Relaxed structures: P-3m1 HfS2(0001) on P21/m V2O5(001)

2 cells of HfS2(0001) on 1 of V2O5(001), with [11-20] along [010]; the film is strained by −0.6% and −2.2% in the plane and +0.9% along its normal. The learned potential PET-MAD placed the film on the substrate, for up to three pairs of terminations. DFT then relaxed up to 6 Å on each side of the interface, with the rest of the substrate held and the rest of the film rigid, and the same atoms of each slab alone.

The strained slab of P-3m1 HfS2(0001) alone (8 Hf and 16 S atoms), relaxed in r2SCAN+rVV10:
24
Lattice="3.549 0 0 0 6.2482 0 0 0 34.56" pbc="T T F"
S 0.894 0.073 6.936
S 2.668 3.197 6.936
Hf 0.895 2.148 8.397
Hf 2.67 5.272 8.397
S 2.669 1.101 9.854
S 0.895 4.225 9.854
S 0.895 0.061 12.837
S 2.67 3.185 12.837
Hf 0.898 2.138 14.298
Hf 2.673 5.262 14.298
S 2.671 1.088 15.757
S 0.897 4.213 15.757
S 0.895 0.061 18.776
S 2.67 3.185 18.776
Hf 0.898 2.138 20.236
Hf 2.673 5.262 20.236
S 2.671 1.088 21.695
S 0.897 4.213 21.695
S 0.893 0.038 24.705
S 2.667 3.162 24.705
Hf 0.894 2.11 26.164
Hf 2.668 5.234 26.164
S 2.67 1.065 27.624
S 0.895 4.189 27.624
